Relaxed structures from a DFT study of Cu substituting for Ni at the (101) twin boundary in MnP-type NiSi

They can include metastable forms and reference structures, such as a clean host or a free molecule. Learned potentials proposed many of the starting structures, and made any amorphous part.

A periodic cell (CuNi111Si112), relaxed in r2SCAN with the first 40 atoms held:
224
Lattice="6.6893 7.5588 0 -6.6893 7.5588 0 0 0 26.6576" pbc="T T T"
Si -4.18 5.128 0.208
Si 2.509 5.129 0.208
Si -0.836 4.463 0.3
Ni -2.244 6.385 0.345
Ni 0.572 6.385 0.345
Ni 4.445 6.385 0.345
Si -0.836 12.023 0.3
Ni 0.572 13.943 0.345
Ni -2.636 4.137 1.7
Ni 0.964 4.137 1.699
Ni -2.636 11.696 1.7
Ni 0.964 11.696 1.699
Si 0.841 1.821 1.822
Ni -4.182 7.773 1.778
Ni 2.507 7.773 1.778
Si -2.514 9.378 1.822
Si 0.841 9.38 1.822
Si 4.175 9.378 1.822
Ni -0.835 7.816 1.908
Ni 5.854 7.816 1.908
Ni -0.835 4.036 24.75
Ni -0.835 11.595 24.75
Si -2.514 5.599 24.836
Si 0.841 5.6 24.835
Si 4.175 5.599 24.836
Si 0.841 13.159 24.835
Ni 2.507 3.994 24.88
Ni 2.507 11.553 24.88
Ni -5.725 7.917 24.958
Ni -2.636 7.916 24.958
Ni 0.964 7.916 24.958
Ni 4.053 7.916 24.958
Ni -2.244 2.605 26.313
Ni 0.572 2.605 26.313
Ni -2.244 10.165 26.313
Ni 0.572 10.164 26.313
Si -0.836 8.243 26.357
Si 5.853 8.243 26.357
Si -4.18 8.908 26.449
Si 2.509 8.908 26.449
Si -2.505 6.303 2.584
Si 0.831 6.301 2.584
Si 4.182 6.303 2.584
Si 0.832 13.861 2.584
Si -0.836 4.366 3.194
Si -0.836 11.926 3.191
Si 2.507 4.402 3.316
Si 2.508 11.961 3.315
Si -4.182 8.861 3.827
Si 2.507 8.86 3.829
Si -0.836 1.301 3.885
Si -0.836 8.861 3.883
Ni -2.505 2.864 4.028
Ni 0.83 2.864 4.028
Ni -2.505 10.423 4.027
Ni 0.831 10.424 4.027
Ni -4.181 6.609 4.131
Ni -0.836 6.574 4.139
Ni 2.505 6.609 4.133
Ni -0.836 14.132 4.137
Ni -0.834 4.364 5.503
Ni 2.509 4.365 5.545
Ni -5.847 8.215 5.461
Ni -2.512 8.212 5.454
Ni 0.841 8.215 5.46
Ni 4.177 8.211 5.456
Ni -0.834 11.922 5.498
Ni 2.51 11.922 5.543
Si -2.506 5.947 5.679
Si 4.183 5.944 5.675
Si 0.835 5.955 5.694
Si 0.837 13.51 5.683
Si -2.506 2.854 6.295
Si 0.833 2.861 6.3
Si -2.505 10.414 6.295
Si 0.833 10.419 6.3
Si -4.18 8.494 7.027
Si -0.834 8.487 7.03
Si 2.504 8.491 7.031
Si 5.856 8.489 7.032
Si -4.179 5.398 7.645
Si -0.836 5.391 7.633
Si -0.835 12.948 7.624
Si 2.505 5.401 7.651
Ni -5.855 6.981 7.81
Ni -2.507 6.982 7.784
Ni 0.831 6.981 7.828
Ni 4.183 6.982 7.777
Ni -0.843 3.129 7.869
Ni 2.514 3.135 7.873
Ni -0.842 10.691 7.871
Ni 2.514 10.69 7.872
Ni -2.503 4.734 9.195
Ni 4.186 4.738 9.197
Ni 0.831 4.774 9.19
Ni 0.84 12.321 9.18
Ni -4.175 8.488 9.293
Ni -0.838 8.48 9.305
Ni 2.505 8.479 9.3
Ni 5.859 8.48 9.319
Si 0.837 2.486 9.446
Si 0.835 10.036 9.445
Si 4.181 10.042 9.507
Si -2.506 10.05 9.506
Si -2.514 6.942 10.015
Si 4.158 6.935 9.995
Si -5.826 6.963 10.091
Si 0.833 6.979 10.137
Si -4.186 5.041 10.737
Si -0.837 5.042 10.747
Si 2.505 5.044 10.744
Si -0.821 12.56 10.733
Ni 0.851 3.54 11.419
Ni 0.846 11.077 11.426
Si -0.838 2.037 11.517
Si -4.176 9.521 11.508
Si -0.844 9.526 11.51
Si 2.513 9.509 11.508
Ni -2.531 3.581 11.556
Ni -4.077 7.205 11.622
Ni -0.967 7.209 11.63
Ni 2.638 7.192 11.637
Ni -2.517 11.134 11.568
Cu 5.711 7.237 11.668
Ni 2.209 4.949 12.992
Ni -0.581 4.956 12.985
Si 0.829 6.883 13.027
Ni -0.581 12.513 12.978
Ni 2.255 12.501 12.982
Si -2.515 6.219 13.116
Si -5.817 6.84 13.083
Si 4.135 6.13 13.154
Si 4.184 9.994 13.54
Si 0.829 3.096 13.63
Si -2.51 9.976 13.55
Si 0.84 10.649 13.634
Ni -0.558 1.18 13.666
Ni -4.45 8.734 13.677
Ni -0.575 8.735 13.675
Ni 2.253 8.729 13.675
Ni -0.968 3.43 15.033
Ni 2.628 3.423 15.031
Ni -0.958 10.983 15.031
Ni 2.637 10.984 15.032
Ni 4.176 7.338 15.102
Ni -2.512 7.353 15.104
Si -4.177 5.743 15.15
Si -0.848 5.745 15.154
Si 2.496 5.739 15.165
Ni 0.831 7.306 15.237
Si -0.839 13.3 15.153
Ni -5.856 7.313 15.256
Si -0.841 1.26 15.909
Si -4.186 8.823 15.92
Si -0.833 8.821 15.917
Si 2.505 8.817 15.915
Si 0.828 3.196 16.526
Si 0.838 10.753 16.526
Si -2.509 3.159 16.648
Si -2.508 10.722 16.643
Si -2.511 6.266 17.159
Si 0.832 6.263 17.218
Si 4.18 6.26 17.159
Si 0.835 13.82 17.226
Ni -0.837 4.701 17.359
Ni 2.502 4.698 17.357
Ni -0.831 12.257 17.358
Ni 2.504 12.26 17.358
Ni 0.829 0.991 17.471
Ni -2.508 8.515 17.464
Ni 0.835 8.548 17.471
Ni 4.18 8.511 17.463
Ni 0.831 3.199 18.832
Ni -4.176 6.913 18.787
Ni -0.844 6.909 18.791
Ni 2.512 6.911 18.786
Ni 5.843 6.908 18.792
Ni 0.834 10.758 18.833
Ni -2.511 3.2 18.875
Ni -2.511 10.759 18.873
Si -0.84 1.61 19.025
Si -4.186 9.178 19.01
Si -0.837 9.17 19.024
Si 2.505 9.176 19.011
Si -0.835 4.705 19.631
Si 2.504 4.71 19.626
Si -0.835 12.262 19.631
Si 2.505 12.27 19.627
Si -5.858 6.638 20.358
Si -2.507 6.632 20.364
Si 0.832 6.638 20.359
Si 4.181 6.631 20.364
Si 0.834 2.173 20.965
Si -2.508 9.724 20.978
Si 0.835 9.732 20.965
Si 4.181 9.724 20.979
Ni -4.183 8.143 21.115
Ni 2.507 8.142 21.115
Ni -2.515 4.431 21.204
Ni 0.84 4.434 21.199
Ni -0.835 8.144 21.156
Ni 5.854 8.143 21.156
Ni -2.516 11.989 21.203
Ni 0.841 11.993 21.198
Ni -0.837 2.794 22.519
Ni -4.184 10.388 22.525
Ni -0.837 10.352 22.519
Ni 2.506 10.388 22.525
Ni -5.86 6.644 22.63
Ni -2.505 6.643 22.631
Ni 0.83 6.644 22.631
Ni 4.184 6.643 22.631
Si -4.183 5.081 22.829
Si -0.837 5.08 22.774
Si 2.506 5.08 22.829
Si -0.837 12.639 22.773
Si -4.182 8.181 23.342
Si 2.507 8.181 23.343
Si -0.836 8.146 23.464
Si 5.853 8.146 23.464
Si 0.832 2.522 24.073
Si -2.506 10.082 24.073
Si 0.831 10.081 24.073
Si 4.183 10.082 24.073

A periodic cell (CuNi111Si112), relaxed in r2SCAN with the first 40 atoms held:
224
Lattice="6.6893 7.5588 0 -6.6893 7.5588 0 0 0 26.6576" pbc="T T T"
Si -4.18 5.128 0.208
Si 2.509 5.129 0.208
Si -0.836 4.463 0.3
Ni -2.244 6.385 0.345
Ni 0.572 6.385 0.345
Ni 4.445 6.385 0.345
Si -0.836 12.023 0.3
Ni 0.572 13.943 0.345
Ni -2.636 4.137 1.7
Ni 0.964 4.137 1.699
Ni -2.636 11.696 1.7
Ni 0.964 11.696 1.699
Si 0.841 1.821 1.822
Ni -4.182 7.773 1.778
Ni 2.507 7.773 1.778
Si -2.514 9.378 1.822
Si 0.841 9.38 1.822
Si 4.175 9.378 1.822
Ni -0.835 7.816 1.908
Ni 5.854 7.816 1.908
Ni -0.835 4.036 24.75
Ni -0.835 11.595 24.75
Si -2.514 5.599 24.836
Si 0.841 5.6 24.835
Si 4.175 5.599 24.836
Si 0.841 13.159 24.835
Ni 2.507 3.994 24.88
Ni 2.507 11.553 24.88
Ni -5.725 7.917 24.958
Ni -2.636 7.916 24.958
Ni 0.964 7.916 24.958
Ni 4.053 7.916 24.958
Ni -2.244 2.605 26.313
Ni 0.572 2.605 26.313
Ni -2.244 10.165 26.313
Ni 0.572 10.164 26.313
Si -0.836 8.243 26.357
Si 5.853 8.243 26.357
Si -4.18 8.908 26.449
Si 2.509 8.908 26.449
Si -2.508 6.303 2.584
Si 0.831 6.302 2.584
Si 4.184 6.303 2.584
Si 0.831 13.86 2.584
Si -0.837 4.367 3.193
Si -0.836 11.925 3.195
Si 2.507 4.402 3.313
Si 2.507 11.961 3.316
Si -4.183 8.861 3.827
Si 2.506 8.86 3.828
Si -0.837 1.301 3.885
Si -0.838 8.86 3.884
Ni -2.506 2.864 4.028
Ni 0.829 2.865 4.027
Ni -2.506 10.423 4.027
Ni 0.829 10.423 4.028
Ni -4.184 6.609 4.133
Ni -0.839 6.574 4.137
Ni 2.506 6.609 4.131
Ni -0.836 14.132 4.139
Ni -0.836 4.365 5.501
Ni 2.507 4.362 5.54
Ni -5.847 8.215 5.46
Ni -2.517 8.213 5.454
Ni 0.841 8.215 5.461
Ni 4.174 8.211 5.457
Ni -0.835 11.925 5.504
Ni 2.507 11.922 5.544
Si -2.509 5.947 5.679
Si 4.182 5.945 5.675
Si 0.834 5.951 5.683
Si 0.836 13.514 5.694
Si -2.508 2.854 6.295
Si 0.831 2.86 6.299
Si -2.509 10.414 6.295
Si 0.832 10.42 6.301
Si -4.185 8.493 7.035
Si -0.839 8.489 7.023
Si 2.505 8.495 7.037
Si 5.856 8.486 7.026
Si -4.184 5.399 7.647
Si -0.842 5.39 7.631
Si 2.504 5.398 7.638
Si -0.836 12.952 7.637
Ni -5.855 6.981 7.828
Ni -2.513 6.982 7.784
Ni 0.831 6.982 7.81
Ni 4.176 6.982 7.777
Ni -0.845 3.128 7.868
Ni 2.51 3.136 7.875
Ni -0.845 10.691 7.868
Ni 2.512 10.692 7.874
Ni -2.51 4.735 9.195
Ni 4.179 4.738 9.197
Ni 0.83 4.763 9.18
Ni 0.839 12.333 9.191
Ni -4.179 8.481 9.305
Ni -0.843 8.488 9.293
Ni 2.503 8.481 9.319
Ni 5.857 8.479 9.3
Si 0.836 2.478 9.445
Si 0.833 10.044 9.446
Si 4.18 10.043 9.507
Si -2.512 10.05 9.506
Si -2.503 6.942 10.015
Si 4.205 6.935 9.996
Si -5.853 6.979 10.137
Si 0.805 6.964 10.091
Si -4.18 5.042 10.747
Si -0.831 5.043 10.738
Si 2.493 5 10.732
Si -0.833 12.604 10.745
Ni 0.822 3.519 11.426
Ni 0.818 11.099 11.419
Si -0.845 1.949 11.508
Si -4.177 9.527 11.511
Si -0.845 9.521 11.508
Si 2.507 9.598 11.517
Ni -2.488 3.581 11.556
Ni -4.052 7.209 11.629
Ni -0.942 7.206 11.623
Ni 5.722 7.193 11.638
Ni -2.502 11.134 11.568
Cu 2.648 7.237 11.667
Ni -0.584 4.942 12.982
Ni 2.252 4.955 12.978
Si -5.847 6.883 13.028
Ni -0.54 12.508 12.992
Ni 2.252 12.516 12.985
Si -2.505 6.22 13.116
Si 0.799 6.84 13.084
Si 4.224 6.132 13.155
Si 4.176 9.995 13.54
Si 0.832 3.091 13.635
Si -2.508 9.977 13.55
Si 0.843 10.656 13.63
Ni -0.582 1.171 13.676
Ni -4.443 8.735 13.675
Ni -0.568 8.734 13.677
Ni 2.23 8.74 13.666
Ni -0.966 3.426 15.03
Ni 2.63 3.424 15.033
Ni -0.956 10.982 15.03
Ni 2.639 10.989 15.035
Ni 4.184 7.339 15.102
Ni -2.507 7.354 15.105
Si -4.172 5.746 15.153
Si -0.843 5.743 15.151
Si 2.508 5.743 15.152
Ni -5.851 7.306 15.238
Si -0.827 13.297 15.166
Ni 0.836 7.314 15.257
Si -0.833 1.259 15.915
Si -4.185 8.821 15.917
Si -0.832 8.824 15.92
Si 2.513 8.819 15.91
Si 0.833 3.195 16.526
Si 0.842 10.756 16.526
Si -2.506 3.16 16.649
Si -2.507 10.722 16.643
Si -2.506 6.267 17.159
Si 0.837 6.262 17.226
Si 4.182 6.261 17.159
Si 0.839 13.822 17.218
Ni -0.832 4.701 17.358
Ni 2.504 4.699 17.358
Ni -0.829 12.257 17.358
Ni 2.509 12.261 17.359
Ni 0.835 0.99 17.471
Ni -2.507 8.516 17.464
Ni 4.184 8.512 17.463
Ni 0.841 8.551 17.471
Ni 0.833 3.2 18.833
Ni -4.175 6.913 18.787
Ni -0.843 6.91 18.792
Ni 2.517 6.912 18.788
Ni 5.848 6.908 18.791
Ni 0.836 10.758 18.832
Ni -2.507 3.201 18.875
Ni -2.507 10.759 18.873
Si -0.836 1.61 19.025
Si -4.183 9.179 19.01
Si -0.834 9.17 19.023
Si 2.509 9.177 19.011
Si -0.834 4.705 19.631
Si 2.507 4.71 19.626
Si -0.832 12.263 19.631
Si 2.507 12.27 19.627
Si -5.856 6.638 20.359
Si -2.506 6.633 20.364
Si 0.834 6.639 20.358
Si 4.185 6.631 20.364
Si 0.836 2.174 20.965
Si -2.506 9.724 20.978
Si 0.837 9.732 20.965
Si 4.183 9.725 20.979
Ni -4.181 8.143 21.115
Ni 2.509 8.142 21.115
Ni -2.514 4.431 21.204
Ni 0.843 4.434 21.198
Ni -0.833 8.144 21.156
Ni 5.856 8.144 21.157
Ni -2.513 11.989 21.203
Ni 0.843 11.993 21.199
Ni -0.836 2.794 22.519
Ni -4.182 10.388 22.524
Ni -0.835 10.352 22.519
Ni 2.507 10.388 22.525
Ni -5.859 6.644 22.631
Ni -2.504 6.644 22.632
Ni 0.831 6.644 22.63
Ni 4.185 6.643 22.631
Si -4.182 5.081 22.83
Si -0.836 5.08 22.774
Si 2.508 5.081 22.829
Si -0.836 12.639 22.774
Si -4.182 8.182 23.343
Si 2.507 8.181 23.343
Si -0.836 8.146 23.464
Si 5.853 8.146 23.465
Si 0.832 2.523 24.073
Si -2.505 10.082 24.073
Si 0.832 10.081 24.073
Si 4.184 10.082 24.073

A periodic cell (CuNi111Si112), relaxed in r2SCAN with the first 40 atoms held:
224
Lattice="6.6893 7.5588 0 -6.6893 7.5588 0 0 0 26.6576" pbc="T T T"
Si -4.18 5.128 0.208
Si 2.509 5.129 0.208
Si -0.836 4.463 0.3
Ni -2.244 6.385 0.345
Ni 0.572 6.385 0.345
Ni 4.445 6.385 0.345
Si -0.836 12.023 0.3
Ni 0.572 13.943 0.345
Ni -2.636 4.137 1.7
Ni 0.964 4.137 1.699
Ni -2.636 11.696 1.7
Ni 0.964 11.696 1.699
Si 0.841 1.821 1.822
Ni -4.182 7.773 1.778
Ni 2.507 7.773 1.778
Si -2.514 9.378 1.822
Si 0.841 9.38 1.822
Si 4.175 9.378 1.822
Ni -0.835 7.816 1.908
Ni 5.854 7.816 1.908
Ni -0.835 4.036 24.75
Ni -0.835 11.595 24.75
Si -2.514 5.599 24.836
Si 0.841 5.6 24.835
Si 4.175 5.599 24.836
Si 0.841 13.159 24.835
Ni 2.507 3.994 24.88
Ni 2.507 11.553 24.88
Ni -5.725 7.917 24.958
Ni -2.636 7.916 24.958
Ni 0.964 7.916 24.958
Ni 4.053 7.916 24.958
Ni -2.244 2.605 26.313
Ni 0.572 2.605 26.313
Ni -2.244 10.165 26.313
Ni 0.572 10.164 26.313
Si -0.836 8.243 26.357
Si 5.853 8.243 26.357
Si -4.18 8.908 26.449
Si 2.509 8.908 26.449
Si -2.503 6.306 2.582
Si 0.835 6.305 2.582
Si 4.183 6.306 2.584
Si 0.831 13.864 2.583
Si -0.832 4.372 3.189
Si -0.837 11.934 3.193
Si 2.51 4.411 3.316
Si 2.509 11.97 3.307
Si -4.18 8.867 3.821
Si 2.51 8.87 3.824
Si -0.833 1.311 3.88
Si -0.834 8.869 3.877
Ni -2.502 2.875 4.015
Ni 0.836 2.873 4.021
Ni -2.503 10.433 4.019
Ni 0.831 10.434 4.016
Ni -4.179 6.615 4.125
Ni -0.831 6.58 4.134
Ni 2.509 6.617 4.133
Ni -0.837 14.14 4.139
Ni -2.511 8.226 5.442
Ni 0.846 8.23 5.447
Ni 4.18 8.229 5.447
Ni -0.826 4.377 5.494
Ni 2.516 4.388 5.546
Ni -5.84 8.229 5.451
Ni -0.835 11.946 5.503
Ni 2.511 11.934 5.529
Si -2.5 5.954 5.666
Si 0.838 5.969 5.691
Si 4.186 5.973 5.697
Si 0.84 13.523 5.68
Si -2.497 2.873 6.281
Si 0.845 2.877 6.289
Si -2.506 10.434 6.282
Si 0.831 10.437 6.285
Si -0.831 0.943 7.014
Si -4.172 8.52 7.018
Si -0.83 8.511 7.004
Si 2.512 8.51 7.016
Si -4.177 5.417 7.627
Si -0.804 5.4 7.644
Si 2.52 5.435 7.659
Si -0.856 12.981 7.656
Ni -5.845 7.005 7.787
Ni -2.493 6.998 7.751
Ni 0.836 7.003 7.81
Ni 4.183 7.01 7.815
Ni -0.85 10.724 7.847
Ni 2.515 10.711 7.85
Ni -0.823 3.149 7.851
Ni 2.523 3.168 7.866
Ni -2.499 4.766 9.159
Ni 0.91 4.82 9.221
Ni 4.141 4.82 9.245
Ni 0.832 12.367 9.164
Ni -0.809 0.96 9.273
Ni -4.148 8.54 9.277
Ni -0.853 8.512 9.264
Ni 2.503 8.518 9.269
Si 0.861 2.533 9.443
Si 0.824 10.072 9.402
Si 4.19 10.054 9.438
Si -2.493 10.115 9.486
Si -2.517 6.963 9.968
Si -5.764 7.021 10.057
Si 0.777 7.01 10.094
Si 4.18 7.012 10.096
Si -4.18 5.087 10.718
Si -0.818 5.087 10.718
Si -0.814 12.699 10.764
Si 2.539 5.102 11.088
Ni -2.508 3.607 11.434
Ni 0.822 3.605 11.418
Ni 0.83 11.131 11.373
Si -0.824 2.033 11.464
Ni 2.46 7.335 11.545
Ni 5.936 7.315 11.546
Si -0.816 9.541 11.483
Si -4.169 9.62 11.52
Si 2.492 9.602 11.457
Ni -2.429 11.174 11.501
Ni -4.025 7.28 11.602
Ni -1.025 7.252 11.605
Si 4.2 7.298 12.939
Ni -4.374 4.95 12.966
Ni -0.704 4.961 12.972
Si -5.774 6.907 13.039
Si 0.756 6.929 12.974
Ni -0.397 12.56 12.993
Si -2.537 6.392 13.15
Si -2.527 10.109 13.506
Si 4.179 10.366 13.492
Si 0.822 3.102 13.585
Ni 2.387 8.741 13.648
Si 0.838 10.611 13.567
Ni -0.713 1.183 13.653
Cu 3.981 4.966 13.665
Ni -0.665 8.747 13.674
Ni -4.38 8.763 13.685
Ni -0.931 3.421 15.044
Ni -0.941 10.987 15.028
Ni 2.582 10.976 15.042
Ni 2.569 3.396 15.08
Si -0.845 5.729 15.144
Si -4.182 5.734 15.152
Ni 4.121 7.249 15.154
Ni -5.857 7.32 15.229
Ni -2.511 7.341 15.176
Ni 0.86 7.265 15.183
Si -0.838 13.284 15.192
Si 2.439 5.648 15.286
Si -0.866 1.229 15.901
Si -4.192 8.805 15.944
Si -0.824 8.803 15.908
Si 2.501 8.811 15.909
Si 0.824 10.732 16.545
Si -2.519 3.136 16.634
Si 0.813 3.162 16.562
Si -2.506 10.703 16.657
Si -2.514 6.24 17.183
Si 0.82 6.243 17.228
Si 4.166 6.213 17.22
Si 0.826 13.807 17.208
Ni -0.845 4.677 17.365
Ni 2.479 4.65 17.418
Ni -0.825 12.227 17.378
Ni 2.495 12.242 17.361
Ni 0.807 0.965 17.479
Ni -2.496 8.498 17.479
Ni 0.831 8.518 17.46
Ni 4.171 8.486 17.468
Ni -4.187 6.896 18.789
Ni -0.843 6.891 18.799
Ni 2.5 6.894 18.813
Ni 5.837 6.889 18.806
Ni 0.828 10.74 18.843
Ni -2.518 3.186 18.872
Ni 0.821 3.176 18.853
Ni -2.511 10.739 18.887
Si -0.851 1.593 19.031
Si -4.19 9.159 19.01
Si -0.837 9.152 19.033
Si 2.497 9.16 19.008
Si -0.842 4.688 19.637
Si -0.836 12.247 19.648
Si 2.5 12.255 19.628
Si 2.497 4.687 19.667
Si -5.861 6.625 20.365
Si -2.513 6.623 20.365
Si 0.824 6.619 20.374
Si 4.174 6.614 20.375
Si 0.83 2.156 20.975
Si -2.512 9.709 20.989
Si 0.831 9.72 20.969
Si 4.177 9.714 20.977
Ni -4.187 8.129 21.12
Ni 2.503 8.134 21.121
Ni -2.522 4.42 21.203
Ni 0.825 4.418 21.215
Ni -0.838 8.131 21.164
Ni 5.847 8.13 21.162
Ni -2.513 11.974 21.218
Ni 0.844 11.981 21.206
Ni -0.843 2.786 22.521
Ni -0.836 10.346 22.523
Ni -4.187 10.383 22.529
Ni 2.505 10.38 22.525
Ni -5.86 6.639 22.634
Ni -2.51 6.639 22.633
Ni 0.824 6.638 22.64
Ni 4.183 6.637 22.638
Si -4.184 5.075 22.832
Si -0.846 5.075 22.776
Si 2.503 5.077 22.833
Si -0.835 12.635 22.776
Si -4.183 8.179 23.345
Si 2.507 8.177 23.346
Si -0.838 8.144 23.469
Si 5.851 8.142 23.468
Si 0.829 2.521 24.073
Si -2.507 10.082 24.074
Si 0.832 10.079 24.075
Si 4.181 10.08 24.076

A periodic cell (CuNi111Si112), relaxed in r2SCAN with the first 40 atoms held:
224
Lattice="6.6893 7.5588 0 -6.6893 7.5588 0 0 0 26.6576" pbc="T T T"
Si -4.18 5.128 0.208
Si 2.509 5.129 0.208
Si -0.836 4.463 0.3
Ni -2.244 6.385 0.345
Ni 0.572 6.385 0.345
Ni 4.445 6.385 0.345
Si -0.836 12.023 0.3
Ni 0.572 13.943 0.345
Ni -2.636 4.137 1.7
Ni 0.964 4.137 1.699
Ni -2.636 11.696 1.7
Ni 0.964 11.696 1.699
Si 0.841 1.821 1.822
Ni -4.182 7.773 1.778
Ni 2.507 7.773 1.778
Si -2.514 9.378 1.822
Si 0.841 9.38 1.822
Si 4.175 9.378 1.822
Ni -0.835 7.816 1.908
Ni 5.854 7.816 1.908
Ni -0.835 4.036 24.75
Ni -0.835 11.595 24.75
Si -2.514 5.599 24.836
Si 0.841 5.6 24.835
Si 4.175 5.599 24.836
Si 0.841 13.159 24.835
Ni 2.507 3.994 24.88
Ni 2.507 11.553 24.88
Ni -5.725 7.917 24.958
Ni -2.636 7.916 24.958
Ni 0.964 7.916 24.958
Ni 4.053 7.916 24.958
Ni -2.244 2.605 26.313
Ni 0.572 2.605 26.313
Ni -2.244 10.165 26.313
Ni 0.572 10.164 26.313
Si -0.836 8.243 26.357
Si 5.853 8.243 26.357
Si -4.18 8.908 26.449
Si 2.509 8.908 26.449
Si -2.51 6.307 2.582
Si 0.832 6.305 2.582
Si 4.182 6.306 2.583
Si 0.827 13.863 2.583
Si -0.838 4.374 3.184
Si -0.839 11.933 3.195
Si 2.509 4.41 3.314
Si 2.504 11.968 3.312
Si -4.186 8.869 3.821
Si 2.503 8.869 3.824
Si -0.841 1.311 3.88
Si -0.84 8.867 3.877
Ni -2.509 2.875 4.016
Ni 0.828 2.876 4.016
Ni -2.507 10.433 4.019
Ni 0.824 10.432 4.021
Ni -4.189 6.616 4.128
Ni -0.839 6.579 4.13
Ni 2.506 6.616 4.133
Ni -0.842 14.141 4.139
Ni -5.853 8.23 5.446
Ni -2.518 8.226 5.442
Ni 4.169 8.229 5.447
Ni -0.838 4.376 5.486
Ni 2.509 4.389 5.543
Ni 0.835 8.229 5.451
Ni -0.842 11.946 5.506
Ni 2.498 11.935 5.536
Si -2.514 5.954 5.664
Si 0.83 5.964 5.681
Si 4.18 5.973 5.697
Si 0.832 13.529 5.691
Si -2.517 2.873 6.282
Si 0.833 2.878 6.284
Si -2.508 10.434 6.282
Si 0.819 10.435 6.29
Si -4.189 8.518 7.008
Si -0.847 8.513 7.013
Si 2.503 8.507 7.02
Si 5.849 8.504 7.011
Si -0.844 5.409 7.613
Si -0.851 12.985 7.647
Si -4.218 5.405 7.658
Si 2.525 5.43 7.667
Ni -0.844 3.149 7.845
Ni -5.859 7.003 7.81
Ni -2.529 6.997 7.751
Ni 0.821 7.005 7.787
Ni 4.179 7.01 7.816
Ni 2.518 3.168 7.851
Ni -0.855 10.723 7.861
Ni 2.492 10.71 7.857
Ni -2.514 4.765 9.159
Ni 0.838 4.808 9.164
Ni 4.221 4.819 9.245
Ni 0.76 12.378 9.22
Ni -0.829 0.958 9.269
Ni -4.166 8.512 9.264
Ni -0.872 8.539 9.276
Ni 2.483 8.519 9.274
Si 0.846 2.513 9.403
Si 0.808 10.09 9.443
Si 4.172 10.054 9.439
Si -2.526 10.115 9.485
Si -2.501 6.962 9.968
Si -5.798 7.008 10.096
Si 0.742 7.024 10.056
Si 4.181 7.011 10.096
Si -4.198 5.085 10.718
Si -0.836 5.088 10.718
Si 2.486 5.14 10.765
Si -0.866 12.662 11.081
Ni -2.511 3.607 11.436
Ni 0.839 3.571 11.374
Ni 0.845 11.163 11.417
Si -0.823 2.042 11.457
Ni 2.423 7.316 11.544
Ni 5.899 7.334 11.547
Si -4.205 9.541 11.485
Si -0.852 9.618 11.519
Si 2.491 9.593 11.464
Ni -2.588 11.174 11.501
Ni -3.993 7.251 11.604
Ni -0.996 7.28 11.603
Si 4.157 7.295 12.938
Ni -0.642 4.949 12.967
Ni -4.316 4.96 12.972
Ni 2.068 5.002 12.992
Si -5.774 6.929 12.974
Si 0.756 6.909 13.038
Si -2.483 6.387 13.15
Si -2.492 10.109 13.508
Si 4.182 10.36 13.492
Ni -0.714 1.181 13.648
Si 0.834 3.053 13.568
Si 0.85 10.659 13.584
Cu 4.378 4.967 13.667
Ni -4.353 8.747 13.674
Ni 2.385 8.741 13.653
Ni -0.638 8.763 13.684
Ni -0.912 3.416 15.041
Ni 2.612 3.427 15.031
Ni 2.603 10.979 15.045
Si -4.176 5.728 15.143
Ni -0.897 10.956 15.079
Si -0.839 5.732 15.154
Si 2.506 5.725 15.192
Ni 4.238 7.249 15.154
Ni -5.879 7.265 15.183
Ni -2.508 7.341 15.176
Ni 0.836 7.319 15.229
Si -0.769 13.208 15.288
Si -0.829 1.252 15.909
Si -4.193 8.802 15.909
Si -0.825 8.806 15.943
Si 2.538 8.787 15.901
Si 0.845 3.173 16.545
Si -2.497 3.136 16.635
Si 0.858 10.721 16.562
Si -2.509 10.703 16.657
Si -2.502 6.24 17.184
Si 0.844 6.248 17.208
Si 4.195 6.213 17.22
Si 0.851 13.803 17.228
Ni -0.824 4.681 17.362
Ni 2.497 4.668 17.378
Ni -0.806 12.209 17.418
Ni 2.517 12.236 17.365
Ni 0.839 0.959 17.46
Ni -2.518 8.498 17.479
Ni 0.862 8.524 17.479
Ni 4.192 8.486 17.468
Ni 0.838 3.182 18.843
Ni -4.175 6.894 18.795
Ni -0.832 6.892 18.794
Ni 2.522 6.892 18.802
Ni 5.859 6.891 18.818
Ni -2.501 3.186 18.872
Ni -2.507 10.739 18.887
Ni 0.846 10.734 18.854
Si -0.828 1.594 19.021
Si -4.183 9.16 19.019
Si -0.83 9.151 19.024
Si 2.52 9.159 19.018
Si -0.828 4.691 19.633
Si 2.507 4.693 19.643
Si 2.514 12.253 19.633
Si -0.825 12.239 19.671
Si -5.849 6.618 20.374
Si -2.5 6.623 20.365
Si 0.837 6.625 20.366
Si 4.19 6.614 20.374
Si 0.84 2.161 20.969
Si -2.503 9.709 20.988
Si 0.841 9.714 20.976
Si 4.189 9.713 20.978
Ni -4.179 8.129 21.121
Ni 2.517 8.129 21.12
Ni -2.506 4.42 21.203
Ni 0.839 4.422 21.207
Ni -0.83 8.131 21.163
Ni 5.86 8.134 21.162
Ni -2.516 11.975 21.218
Ni 0.857 11.976 21.216
Ni -0.835 2.786 22.52
Ni -0.832 10.346 22.523
Ni -4.183 10.382 22.528
Ni 2.513 10.38 22.527
Ni -5.854 6.638 22.639
Ni -2.502 6.639 22.633
Ni 0.832 6.639 22.634
Ni 4.187 6.637 22.639
Si -4.174 5.075 22.832
Si -0.836 5.076 22.776
Si 2.506 5.076 22.833
Si -0.832 12.634 22.776
Si -4.18 8.179 23.346
Si 2.51 8.177 23.346
Si -0.835 8.143 23.468
Si 5.854 8.142 23.468
Si 0.832 2.521 24.075
Si -2.505 10.081 24.074
Si 0.835 10.08 24.074
Si 4.185 10.08 24.075
